Relaxed structures: amorphous SiO2/HfO2 with an oxide layer of 75% Mo and 25% Y

Each slab has the added oxide between SiO2 below and HfO2 above. Learned potentials melted, quenched and relaxed it. DFT then relaxed only its middle, for up to 12 steps.

A slab (Hf24Mo6O117Si24Y2), relaxed in r2SCAN:
173
Lattice="10.5 0 0 0 10.5 0 0 0 31" pbc="T T F"
O 3.967 4.629 5.476
O 3.258 1.998 5.712
O 1.226 3.705 5.768
O 4.621 7.228 5.809
Si 2.859 3.557 6.071
O 6.643 5.344 6.139
Si 5.016 5.669 6.223
O 9.648 1.973 6.54
O 9.304 4.615 6.519
O 6.356 9.007 6.474
O 3.869 9.921 6.528
O 8.404 7.239 6.577
Si 4.815 8.59 6.743
O 8.76 9.915 6.701
Si 10.417 3.417 6.75
Si 8.084 5.656 6.904
Si 3.644 0.997 6.958
Si 7.81 8.662 7.106
Si 8.967 0.831 7.489
O 5.014 1.647 7.547
O 2.965 3.715 7.683
O 4.716 5.544 7.801
O 7.546 1.38 8.047
O 2.458 1.23 8.101
O 0.539 3.223 8.269
O 4.599 8.04 8.273
O 8.011 5.58 8.533
O 2.336 6.853 8.457
Si 2.073 2.758 8.635
Si 6.07 1.26 8.694
Si 3.93 6.607 8.699
O 7.625 8.585 8.739
O 9.85 0.458 8.783
O 5.637 10.237 9.062
O 10.43 6.488 9.257
O 0.984 8.976 9.348
Si 1.235 7.39 9.521
Si 8.904 6.122 9.817
Si 6.577 9.143 9.832
Si 0.229 10.266 9.945
O 6.016 2.15 10.034
O 2.48 3.248 10.114
O 4.047 6.061 10.218
O 1.369 0.809 10.441
O 8.201 7.309 10.702
O 5.66 8.097 10.659
O 1.851 7.23 11.039
O 7.303 10.053 10.968
O 3.974 0.841 11.134
O 8.972 5.221 11.203
O 10.004 9.865 11.335
Si 5.202 1.898 11.4
Si 3.135 6.373 11.524
Si 2.434 0.863 11.639
Si 2.931 3.509 11.653
O 4.539 3.306 11.803
O 2.576 4.99 12.157
Si 8.397 6.487 12.229
Si 5.621 7.719 12.227
O 2.215 2.27 12.445
Si 6.893 10.327 12.505
O 6.131 1.262 12.583
O 4.127 7.147 12.573
O 2.261 10.06 12.618
O 6.699 6.572 12.703
Si 9.551 9.393 12.803
O 9.135 7.857 12.88
O 5.922 9.114 13.037
O 8.284 10.315 13.324
O 8.786 5.609 13.643
O 9.722 2.256 13.757
O 0.143 9.594 14.024
Mo 2.137 9.973 14.481
O 4.51 4.008 14.564
O 2.911 0.961 14.762
O 7.54 3.436 14.833
Y 6.089 5.227 14.92
Si 9.342 5.923 15.118
O 3.282 8.738 15.095
Mo 9.128 2.844 15.201
O 10.372 7.13 15.408
O 9.951 4.467 15.617
Y 4.186 2.659 16.029
O 8.006 6.194 16.017
O 7.88 9.235 16.144
O 1.141 10.08 16.073
O 5.556 0.761 16.212
Hf 9.941 8.872 16.231
O 8.257 1.413 16.33
O 0.219 2.115 16.345
O 5.512 6.82 16.404
Mo 7.049 0.229 16.923
O 2.432 3.826 16.918
Hf 4.011 8.105 16.971
O 5.652 3.887 17.122
O 2.626 6.618 17.181
O 2.677 1.31 17.394
Hf 7.246 7.327 17.512
Mo 0.979 1.116 17.556
O 9.254 7.881 17.832
O 5.777 8.965 17.765
O 2.737 9.274 17.9
O 10.25 10.162 17.974
Mo 2.437 5.09 18.091
O 7.106 0.378 18.666
O 7.12 5.85 18.828
Hf 5.976 4.156 19.024
O 0.972 5.06 19.018
O 0.674 2.005 19.093
O 3.891 4.993 19.176
O 4.501 2.324 19.412
O 7.408 2.928 19.449
O 4.206 7.688 19.434
O 0.766 7.632 19.554
O 7.571 8.245 19.626
Hf 9.633 8.943 19.674
Hf 2.392 8.854 19.789
Hf 5.729 9.153 19.929
O 3.833 10.31 20.318
O 9.105 0.269 20.531
O 0.952 10.049 20.45
Mo 4.294 1.517 20.938
Hf 7.658 1.638 20.884
O 5.868 5.303 20.947
O 9.255 5.401 20.9
Hf 7.606 6.474 20.92
O 6.028 0.298 21.049
Hf 0.41 1.367 21.004
Hf 0.563 6.207 21.013
Hf 4.04 6.276 21.07
O 2.539 2.066 21.349
O 2.335 5.29 21.3
O 9.427 7.886 21.439
O 5.733 2.62 21.533
O 9.394 2.582 21.523
O 2.577 7.83 21.525
O 5.837 7.874 21.479
O 0.649 1.404 23.12
O 4.153 1.404 23.125
O 7.65 1.406 23.123
O 0.651 6.653 23.12
O 4.153 6.654 23.123
O 7.646 6.655 23.125
O 0.653 3.929 23.316
O 4.154 3.931 23.316
O 7.648 3.932 23.317
O 0.651 9.181 23.315
O 4.154 9.181 23.316
O 7.649 9.183 23.315
Hf 2.403 2.815 23.603
Hf 5.901 2.814 23.607
Hf 9.4 2.815 23.605
Hf 2.401 8.067 23.602
Hf 5.901 8.064 23.606
Hf 9.4 8.066 23.605
Hf 0.652 0.154 24.705
Hf 4.154 0.15 24.707
Hf 7.652 0.152 24.707
Hf 0.652 5.401 24.704
Hf 4.153 5.401 24.707
Hf 7.65 5.4 24.709
O 2.397 1.447 25.077
O 5.905 1.445 25.083
O 9.403 1.445 25.08
O 2.404 4.253 25.131
O 5.899 4.251 25.138
O 9.401 4.251 25.131
O 2.398 6.695 25.074
O 5.901 6.694 25.081
O 9.403 6.692 25.075
O 2.404 9.505 25.128
O 5.902 9.502 25.134
O 9.4 9.503 25.131

A slab (Hf24Mo6O117Si24Y2), relaxed in r2SCAN:
173
Lattice="10.5 0 0 0 10.5 0 0 0 31" pbc="T T F"
O 2.502 4.258 5.378
O 5.231 5.897 5.6
O 10.445 3.09 5.796
Si 3.899 4.96 6.027
O 7.493 2.953 6.222
O 7.966 6.501 6.257
Si 1.437 3.488 6.391
O 4.702 3.563 6.355
Si 9.06 3.06 6.737
Si 6.396 6.218 6.744
O 0.376 6.528 6.769
O 3.147 6.063 7
O 2.119 2.193 7.055
Si 6.14 3.351 7.104
Si 9.309 6.097 7.14
O 9.16 4.525 7.381
O 5.918 7.503 7.6
O 6.425 4.864 7.681
Si 1.668 5.991 7.69
O 9.197 1.808 7.77
O 1.319 4.409 7.751
O 5.834 2.175 8.174
O 5.696 10.062 8.338
O 3.481 0.656 8.42
Si 2.323 1.757 8.607
O 9.209 6.753 8.588
Si 5.029 0.92 8.838
Si 6.169 8.598 8.759
O 7.749 8.847 8.951
O 0.892 1.212 9.129
O 1.892 6.64 9.17
Si 9.854 1.72 9.252
Si 8.773 7.856 9.683
O 2.937 2.706 9.808
O 9.683 3.189 9.895
O 5.468 7.956 10.047
O 9.292 0.653 10.344
O 10.045 8.649 10.307
O 4.991 1.196 10.444
Si 1.996 6.005 10.664
O 1.023 4.716 10.889
O 3.513 5.56 10.883
O 7.871 7.311 10.912
Si 3.868 2.194 11.085
Si 10.128 3.995 11.205
Si 10.012 9.994 11.243
Si 6.293 7.328 11.297
O 8.98 5.069 11.643
O 5.985 5.76 11.563
O 4.622 3.432 11.79
O 1.646 7.09 11.803
O 0.964 10.365 11.857
Si 4.597 5.03 11.951
O 2.963 1.466 12.205
O 7.258 2.498 12.425
O 10.112 2.898 12.487
O 5.853 8.285 12.493
O 9.003 9.706 12.504
Si 2.255 0.138 12.831
O 3.317 9.404 12.773
Si 9.037 5.74 13.145
Si 1.154 6.974 13.342
O 0.111 5.747 13.442
Mo 8.508 2.827 13.484
O 4.282 5.449 13.469
O 8.479 7.217 13.473
Si 4.796 9.071 13.452
O 0.363 8.328 13.695
Si 9.28 8.634 13.687
O 5.446 10.422 13.943
O 8.326 4.571 14.062
O 1.818 0.427 14.405
O 2.265 6.715 14.427
Si 3.837 6.484 14.625
O 4.516 7.943 14.599
O 8.245 1.77 14.846
O 8.963 9.293 15.116
O 5.407 3.413 15.42
Y 5.943 1.221 15.506
O 6.631 6.021 15.493
O 0.458 4.614 15.775
O 4.069 5.793 16.085
Mo 2.259 0.877 16.238
O 3.975 0.667 16.328
Mo 6.086 4.728 16.432
O 1.968 2.553 16.51
O 6.629 9.653 16.549
Mo 8.272 9.208 16.847
O 7.564 3.876 16.966
O 2.348 7.707 17.182
Mo 0.481 4.134 17.379
O 10.012 2.553 17.49
O 8.354 7.674 17.531
O 1.697 0.036 17.66
O 6.383 1.461 17.652
Mo 3.711 6.872 17.725
O 4.943 8.029 17.746
O 8.959 10.49 17.941
Hf 8.098 2.253 18.131
O 9.666 5.144 18.107
O 1.982 4.9 18.175
O 5.477 5.252 18.156
Y 5.609 0.137 19.431
O 3.673 1.358 19.602
O 3.458 6.609 19.562
O 7.528 3.663 19.692
O 7.805 1.213 19.825
O 0.33 1.071 19.904
O 0.482 9.072 19.924
O 7.428 9.177 19.922
O 3.815 9.281 19.873
Hf 2.15 0.013 20.002
O 0.489 3.719 19.953
Hf 9.26 4.953 20.086
O 3.988 4.105 20.206
Hf 5.845 5.029 20.186
Hf 9.26 10.257 20.237
Hf 2.119 5.096 20.316
O 0.204 6.236 20.468
O 7.755 6.19 20.503
O 5.487 6.665 21.247
O 5.685 1.387 21.312
Hf 3.913 2.43 21.35
Hf 3.89 7.932 21.361
Hf 7.213 7.926 21.428
Hf 0.429 2.36 21.476
Hf 7.47 2.371 21.497
Hf 0.629 7.864 21.502
O 2.198 1.284 21.635
O 2.31 6.622 21.717
O 9.189 1.139 21.84
O 9.188 8.794 21.848
O 2.121 3.8 21.93
O 9.163 3.806 21.857
O 5.92 3.869 21.881
O 2.188 9.183 21.885
O 5.612 9.069 21.96
O 0.438 2.657 23.576
O 3.935 2.657 23.576
O 7.437 2.66 23.575
O 0.439 7.908 23.578
O 3.936 7.908 23.579
O 7.44 7.909 23.578
O 0.443 5.185 23.773
O 3.942 5.184 23.772
O 7.442 5.186 23.77
O 0.441 10.434 23.772
O 3.941 10.433 23.772
O 7.441 10.435 23.769
Hf 2.191 4.069 24.062
Hf 5.692 4.071 24.06
Hf 9.192 4.071 24.06
Hf 2.191 9.32 24.064
Hf 5.691 9.321 24.061
Hf 9.191 9.321 24.062
Hf 0.442 1.406 25.16
Hf 3.942 1.407 25.16
Hf 7.442 1.407 25.159
Hf 0.443 6.656 25.162
Hf 3.943 6.654 25.162
Hf 7.443 6.656 25.162
O 2.188 2.699 25.535
O 5.689 2.701 25.531
O 9.189 2.701 25.531
O 2.188 7.949 25.537
O 5.689 7.95 25.534
O 9.191 7.95 25.535
O 2.192 0.258 25.586
O 5.693 0.259 25.585
O 9.191 0.259 25.586
O 2.194 5.508 25.587
O 5.694 5.509 25.586
O 9.193 5.509 25.586

A slab (Hf24Mo6O117Si24Y2), relaxed in r2SCAN:
173
Lattice="10.5 0 0 0 10.5 0 0 0 30" pbc="T T F"
O 4.016 4.548 5.097
O 1.372 5.433 5.216
O 9.2 5.596 5.169
O 5.059 8.904 5.178
O 6.581 5.103 5.303
O 3.246 7.139 5.277
O 7.426 7.683 5.342
O 7.062 10.428 5.415
O 5.934 2.507 5.461
O 8.515 2.015 5.564
O 2.529 9.743 5.555
O 0.161 3.307 5.737
Si 2.9 5.617 5.684
Si 5.436 4.038 5.769
Si 7.759 6.128 5.751
Si 3.629 8.592 5.848
Si 6.535 8.962 5.844
O 0.315 0.647 5.867
Si 0.003 4.905 5.89
Si 7.073 1.446 5.995
Si 9.963 1.967 6.267
Si 1.467 10.311 6.64
O 2.956 5.472 7.31
O 5.168 4.098 7.384
O 7.894 6.068 7.362
O 0.84 8.974 7.358
O 10.377 5.223 7.489
O 3.792 8.636 7.484
O 6.391 8.9 7.483
O 7.075 1.338 7.613
O 2.117 0.875 7.714
O 5.305 6.587 7.843
O 9.82 1.981 7.887
Si 4.356 5.309 8.108
O 4.625 1.343 8.193
Si 5.158 8.145 8.226
Si 9.157 5.873 8.342
O 9.634 7.409 8.823
Si 0.114 8.754 8.83
Si 6.095 1.529 8.855
Si 3.191 1.123 8.96
O 9.926 10.246 9.297
Si 9.848 1.411 9.389
O 8.61 4.774 9.419
O 6.363 3.012 9.494
O 3.974 5.021 9.636
O 5.164 8.273 9.772
O 6.391 0.333 9.931
O 3.27 2.467 9.895
O 1.285 8.42 9.882
O 3.013 10.408 10.025
Si 7.765 3.572 10.134
O 8.58 2.14 10.159
O 0.546 2.034 10.32
Si 3.49 3.871 10.678
Si 2.206 9.274 10.925
O 2.002 4.132 11.275
Si 4.889 7.967 11.319
Si 0.723 3.161 11.532
O 7.225 4.277 11.531
Si 6.651 10.382 11.451
O 3.323 8.25 11.567
O 5.417 6.486 11.687
O 4.602 4 11.883
O 9.938 4.013 11.93
O 5.819 9.104 11.981
O 1.244 9.838 12.059
O 8.121 10.257 12.107
Si 5.857 5.008 12.223
O 6.093 1.172 12.361
O 1.069 2.159 12.817
Y 10.087 0.121 13.078
O 8.642 1.991 13.512
Y 8.631 4.16 13.633
O 6.516 5.167 13.681
Mo 7.072 1.016 13.903
Si 1.143 2.417 14.44
O 6.148 10.159 14.618
O 6.374 2.319 14.828
O 0.227 3.723 14.81
O 0.413 1.033 14.933
O 2.678 2.542 14.956
O 8.59 10.375 14.985
O 7.043 7.622 15.169
O 4.652 6.167 15.594
O 0.394 8.206 15.746
Mo 6.308 6.151 15.887
O 7.278 4.576 15.955
O 9.487 5.886 16.181
Hf 7.035 9.408 16.298
O 2.33 9.629 16.298
O 2.188 4.517 16.526
Hf 9.66 0.984 16.609
O 8.984 2.842 16.619
O 4.856 3.651 16.635
Mo 3.227 3.085 16.718
O 3.976 1.224 16.82
Hf 6.926 2.759 16.852
Hf 0.161 4.239 16.882
O 5.071 9.236 16.855
O 7.506 0.778 17.047
Mo 10.066 7.429 16.983
O 1 2.195 17.083
O 8.617 8.481 17.206
Mo 3.546 10.029 17.37
O 6.509 6.63 17.655
O 0.686 6.071 17.894
O 10.108 0.481 18.553
O 2.918 3.092 18.619
O 6.652 3.098 18.682
O 10.439 3.608 18.836
O 0.123 8.271 18.766
O 2.807 0.592 18.872
O 3.2 8.686 18.86
O 6.711 9.139 18.897
Hf 1.171 1.86 19.15
O 3.379 5.781 19.163
Hf 1.871 6.993 19.313
Hf 6.873 7.024 19.657
O 8.348 5.591 19.924
Hf 9.981 9.621 20.203
O 5.719 5.623 20.26
Hf 6.737 3.951 20.416
Hf 3.217 4.253 20.36
O 8.152 0.259 20.54
Hf 9.997 4.583 20.493
Hf 2.938 9.881 20.495
Mo 6.585 9.851 20.525
O 1.112 0.315 20.631
O 5.056 0.262 20.555
O 1.275 5.596 20.618
O 8.36 8.254 20.81
O 1.556 2.994 20.851
O 4.899 3.16 20.913
O 5.507 8.204 20.883
O 1.615 8.325 20.912
O 8.582 3.153 20.96
O 3.254 4.225 22.538
O 6.756 4.226 22.537
O 10.254 4.225 22.537
O 3.253 9.477 22.55
O 6.756 9.476 22.547
O 10.252 9.477 22.552
O 3.254 1.696 22.737
O 6.752 1.697 22.738
O 10.253 1.698 22.738
O 6.753 6.95 22.741
O 3.254 6.951 22.742
O 10.254 6.95 22.742
Hf 1.504 2.811 23.019
Hf 5.003 2.81 23.021
Hf 8.502 2.812 23.02
Hf 1.504 8.065 23.034
Hf 5.005 8.063 23.032
Hf 8.504 8.064 23.033
Hf 3.253 0.228 24.132
Hf 6.753 0.226 24.131
Hf 10.252 0.229 24.133
Hf 3.253 5.473 24.124
Hf 6.753 5.473 24.124
Hf 10.253 5.472 24.124
O 1.504 1.373 24.549
O 8.501 1.373 24.55
O 1.503 4.177 24.494
O 5.005 4.177 24.494
O 8.506 4.178 24.494
O 1.504 9.431 24.509
O 5.008 9.429 24.506
O 8.502 9.431 24.508
O 5.002 1.371 24.552
O 1.504 6.617 24.553
O 5.002 6.617 24.554
O 8.501 6.618 24.552

A slab (Hf24Mo6O117Si24Y2), relaxed in r2SCAN:
173
Lattice="10.5 0 0 0 10.5 0 0 0 31" pbc="T T F"
O 4.233 2.712 5.541
O 6.726 3.791 5.471
O 1.91 1.123 5.93
O 9.252 4.657 5.967
O 4.84 5.424 6.135
Si 5.255 3.833 6.156
O 0.233 6.815 6.284
O 0.331 9.541 6.306
Si 3.357 1.663 6.457
Si 7.985 3.82 6.499
O 4.16 0.255 6.685
O 8.288 2.269 6.817
O 8.543 8.26 6.76
Si 10.364 5.351 6.922
Si 10.164 8.204 6.919
Si 1.011 0.326 7.032
O 1.026 4.237 7.065
O 6.202 9.382 7.159
O 4.175 7.852 7.291
Si 4.406 6.244 7.501
Si 4.647 9.438 7.538
O 10.489 1.35 7.737
O 2.946 2.609 7.738
O 5.408 3.419 7.753
Si 7.622 9.087 7.813
O 7.623 4.59 7.889
O 3.037 5.492 7.891
Si 8.918 1.454 8.056
Si 2.288 4.052 8.066
O 8.337 10.475 8.149
O 1.908 10.267 8.256
O 9.9 5.67 8.455
O 10.433 8.205 8.533
Si 6.268 4.406 8.742
O 5.475 5.844 8.709
O 4.267 9.809 9.079
O 7.386 8.302 9.198
O 8.599 2.178 9.453
Si 10.288 6.881 9.461
Si 2.731 9.915 9.631
O 2.067 3.96 9.661
O 2.413 8.375 10.13
O 6.692 3.851 10.203
O 0.888 6.217 10.404
O 9.165 7.232 10.594
Si 7.897 2.862 10.717
Si 7.904 8.243 10.725
Si 1.866 5.032 10.837
O 2.519 0.43 10.852
O 8.273 9.754 11.217
O 3.117 5.948 11.315
Si 2.861 7.575 11.468
O 7.247 1.712 11.612
O 9.078 3.628 11.552
O 6.709 7.693 11.691
O 1.28 4.024 11.99
O 4.197 8.229 12.033
Si 7.439 0.231 12.239
O 5.951 10.101 12.406
Si 10.294 3.683 12.622
O 1.736 7.83 12.611
Si 5.653 8.521 12.619
Y 2.152 1.357 12.725
O 0.12 2.258 13.327
O 8.769 7.662 13.253
O 8.176 0.313 13.647
O 9.992 4.931 13.608
O 1.038 10.171 13.757
O 7.2 5.548 13.907
Si 1.52 8.631 13.98
Mo 8.731 6.216 14.12
O 6.237 2.523 14.203
O 5.604 8.235 14.225
O 3.319 1.619 14.461
Y 9.824 0.725 14.739
O 0.431 7.781 14.815
O 2.936 8.762 14.829
O 4.162 6.379 15.449
O 8.648 2.994 15.566
Mo 4.392 8.043 15.709
Mo 6.764 2.624 15.773
O 8.94 6.618 15.938
Si 3.395 1.932 16.031
O 7.308 0.986 16.441
O 2.674 3.328 16.375
O 6.199 4.253 16.486
O 4.987 1.897 16.635
O 5.354 9.548 16.62
Mo 10.452 7.461 16.692
O 10.322 1.463 16.805
O 0.259 9.272 16.875
O 2.702 0.763 16.954
Si 9.526 2.883 17.009
O 1.342 6.483 16.95
O 6.076 7.045 16.956
O 10.482 4.132 17.18
O 3.556 7.96 17.434
Mo 5.578 5.572 17.709
Hf 5.951 0.395 17.833
Hf 1.858 4.463 17.783
O 3.886 5.13 17.869
Hf 1.194 0.173 18.013
O 8.363 2.881 18.127
O 9.644 7.229 18.289
O 6.852 5.028 18.921
O 7.858 0.086 19.047
O 2.018 3.189 19.189
Hf 3.969 8.22 19.322
O 2.415 9.642 19.348
O 0.336 1.397 19.372
O 5.86 2.127 19.4
O 5.46 9.544 19.433
O 5.147 6.55 19.497
O 1.099 5.782 19.562
O 10.401 9.457 19.665
Hf 7.55 3.302 19.886
Mo 9.264 0.426 20.127
Hf 9.716 6.556 20.179
O 7.935 7.604 20.548
O 8.889 2.126 20.738
O 8.516 5.04 20.663
O 3.098 1.236 20.944
Hf 1.476 2.388 20.948
Hf 6.611 6.051 20.93
O 2.838 7.589 20.926
Hf 4.714 2.297 21.077
Hf 1.441 9.216 21.098
Hf 6.723 9.357 21.12
O 3.323 3.93 21.314
Hf 2.175 5.527 21.26
O 6.029 4.043 21.379
O 8.558 10.158 21.534
O 0.532 0.534 21.644
O 0.659 4.18 21.647
O 0.305 7.545 21.583
O 5.709 0.574 21.674
O 5.646 7.722 21.676
O 1.723 2.343 23.279
O 6.973 2.346 23.278
O 1.72 5.833 23.28
O 6.972 5.836 23.28
O 1.719 9.334 23.276
O 6.968 9.339 23.275
O 4.445 2.336 23.479
O 9.694 2.337 23.473
O 4.443 5.834 23.479
O 9.693 5.836 23.476
O 4.44 9.332 23.473
O 9.692 9.337 23.467
Hf 0.306 0.587 23.758
Hf 5.554 0.584 23.76
Hf 0.309 4.087 23.763
Hf 5.56 4.086 23.766
Hf 0.306 7.586 23.759
Hf 5.555 7.584 23.762
Hf 2.97 2.333 24.866
Hf 8.221 2.335 24.862
Hf 2.969 5.831 24.867
Hf 8.221 5.836 24.865
Hf 2.968 9.33 24.863
Hf 8.22 9.336 24.858
O 1.672 0.587 25.232
O 6.924 0.59 25.232
O 1.676 4.086 25.24
O 6.927 4.089 25.242
O 1.672 7.583 25.235
O 6.924 7.59 25.233
O 4.113 0.578 25.285
O 9.365 0.584 25.283
O 4.119 4.082 25.292
O 9.368 4.084 25.286
O 4.114 7.583 25.29
O 9.365 7.589 25.284

A slab (Hf24Mo6O117Si24Y2), relaxed in r2SCAN:
173
Lattice="10.5 0 0 0 10.5 0 0 0 31" pbc="T T F"
O 2.177 1.953 5.168
O 4.917 3.121 5.43
O 10.025 1.533 5.586
O 7.594 2.522 5.682
O 1.139 9.95 5.688
O 7.888 10.375 5.815
Si 1.027 1.058 5.946
Si 3.613 2.255 5.941
O 4.228 0.771 6.114
Si 8.544 1.323 6.23
O 7.317 7.693 6.212
Si 6.32 3.353 6.267
O 6.665 4.953 6.274
O 0.892 7.412 6.426
O 9.104 5.886 6.547
O 3.289 8.769 6.566
Si 1.653 8.799 6.735
O 0.946 4.78 6.769
Si 7.343 9.203 6.815
Si 7.544 6.204 6.854
Si 0.102 6.146 7.076
Si 4.272 9.977 7.084
O 3.107 3.1 7.241
O 5.803 9.532 7.206
O 1.308 1.248 7.551
O 6.145 2.661 7.745
Si 2.081 4.221 7.776
O 8.712 1.345 7.875
O 3.034 5.487 8.131
O 8.376 9.32 8.095
O 1.35 9.315 8.276
O 7.179 6.339 8.433
O 3.615 0.023 8.469
Si 2.012 0.276 8.663
O 10.498 6.438 8.656
Si 8.544 0.18 8.999
O 1.336 3.677 9.118
O 5.151 4.549 9.112
Si 5.824 3.114 9.248
Si 3.929 5.529 9.498
O 7.253 0.544 9.897
O 5.021 1.88 9.916
Si 7.574 6.5 10.005
O 4.314 6.981 9.97
O 9.621 10.176 10.08
O 1.859 0.755 10.198
Si 10.343 6.31 10.232
O 7.072 3.437 10.278
O 8.876 5.661 10.386
Si 1.681 4.099 10.649
O 7.8 8.062 10.593
Si 5.84 0.675 10.69
O 3.183 4.651 10.673
O 10.393 7.792 10.829
O 5.113 9.788 10.823
Si 9.236 8.883 11.006
O 0.814 5.386 11.071
O 6.511 5.878 11.116
O 1.325 2.885 11.639
Si 6.669 4.277 11.612
Y 5.299 7.895 11.629
Si 1.926 1.373 11.701
O 6.034 1.284 12.213
O 5.248 3.763 12.208
O 3.424 1.611 12.305
O 9.296 9.443 12.514
O 1.017 0.485 12.703
Si 4.854 2.26 12.748
O 7.785 4.182 12.744
O 3.78 7.413 13.119
O 1.131 8.421 13.126
Si 0.162 9.765 13.377
O 10.181 4.486 13.698
O 6.3 8.009 13.696
Si 8.589 4.869 13.957
O 8.389 6.484 13.954
Mo 2.332 7.458 14.091
O 1.799 5.848 14.339
O 4.87 2.389 14.371
O 2.596 3.444 14.863
O 10.379 9.78 14.915
Mo 0.796 3.857 15.036
Mo 7.239 7.558 15.114
O 0.163 2.33 15.336
O 8.167 4.309 15.402
O 2.593 8.254 15.648
O 7.737 9.106 15.719
Mo 3.964 2.723 15.976
O 6.059 6.782 16.204
O 4.037 1.034 16.514
O 0.393 4.836 16.452
O 8.784 6.932 16.583
O 4.958 3.934 16.739
Y 9.833 8.98 16.811
Hf 8.847 5.026 17.138
O 2.586 2.83 17.406
O 3.505 6.668 17.394
O 1.45 9.737 17.408
O 9.417 3.077 17.72
O 0.773 7.364 17.787
Mo 2.541 8.139 17.766
O 9.429 0.339 17.906
Hf 2.68 0.696 18.148
Hf 5.292 5.896 18.066
O 3.787 9.35 18.141
O 7.152 5.184 18.277
Mo 9.443 1.801 18.886
O 0.987 1.576 19.053
O 9.482 5.421 19.13
O 4.067 1.719 19.229
O 7.715 1.734 19.343
O 4.427 4.736 19.338
Hf 2.931 3.515 19.363
O 6.038 7.282 19.49
O 1.566 4.846 19.621
Hf 0.613 6.479 19.668
O 2.337 7.768 19.668
Hf 7.878 6.446 19.805
O 9.297 7.87 19.891
O 2.539 10.415 20.309
O 5.897 10.171 20.435
O 9.497 0.056 20.665
O 9.819 2.504 20.802
Hf 4.332 0.893 21.043
Hf 7.503 0.734 21.093
Hf 0.866 0.999 21.062
O 2.5 2.532 21.163
O 5.976 2.136 21.382
Hf 5.808 8.309 21.497
Hf 2.563 8.478 21.598
O 7.524 6.645 21.716
O 0.669 6.988 21.683
Hf 9.572 8.728 21.711
O 4.184 6.998 21.792
O 7.646 9.31 21.982
O 0.875 9.608 22.049
O 4.203 9.521 22.061
O 4.235 4.237 22.693
O 7.734 4.163 22.691
O 0.719 4.278 22.689
O 7.951 1.599 22.899
O 0.712 1.754 22.948
O 4.093 1.688 22.953
Hf 5.95 3.246 23.119
Hf 9.498 3.228 23.067
Hf 2.475 3.282 23.15
O 2.454 7.673 23.524
O 5.956 7.672 23.519
O 9.468 7.669 23.523
Hf 0.726 6.135 23.723
Hf 4.226 6.138 23.721
Hf 7.73 6.136 23.721
O 2.474 5.15 24.22
O 9.474 5.146 24.229
O 5.976 5.152 24.218
O 2.459 10.243 24.201
O 5.964 10.245 24.189
O 9.459 10.239 24.204
Hf 0.704 0.842 24.748
Hf 4.206 0.844 24.738
Hf 7.707 0.844 24.75
O 2.464 2.18 24.903
O 5.963 2.18 24.905
O 9.465 2.176 24.921
Hf 2.461 8.575 25.33
Hf 5.962 8.58 25.325
Hf 9.465 8.572 25.331
O 0.716 7.321 25.468
O 4.215 7.325 25.462
O 7.715 7.327 25.459
O 0.711 9.762 26.05
O 4.217 9.766 26.041
O 7.705 9.765 26.05
